Relaxed surfaces of Hf2I2Te (R3m)

Miller indices refer to the conventional cell with roughly a = 3.8 Å, c = 33.6 Å. A slab's termination, or an adsorbate's site, needn't be the most stable one. Unless it was free, the lattice is the bulk crystal's, which may come from another functional.

A (0001) slab (Hf2I2Te), relaxed in r2SCAN+rVV10:
5
Lattice="3.7628 0 0 -1.8814 3.2587 0 0 0 22.6422" pbc="T T F"
I 0 0 7.5
Hf 1.881 1.086 9.458
Te 0 0 11.321
Hf 1.881 1.086 13.185
I 0 0 15.142
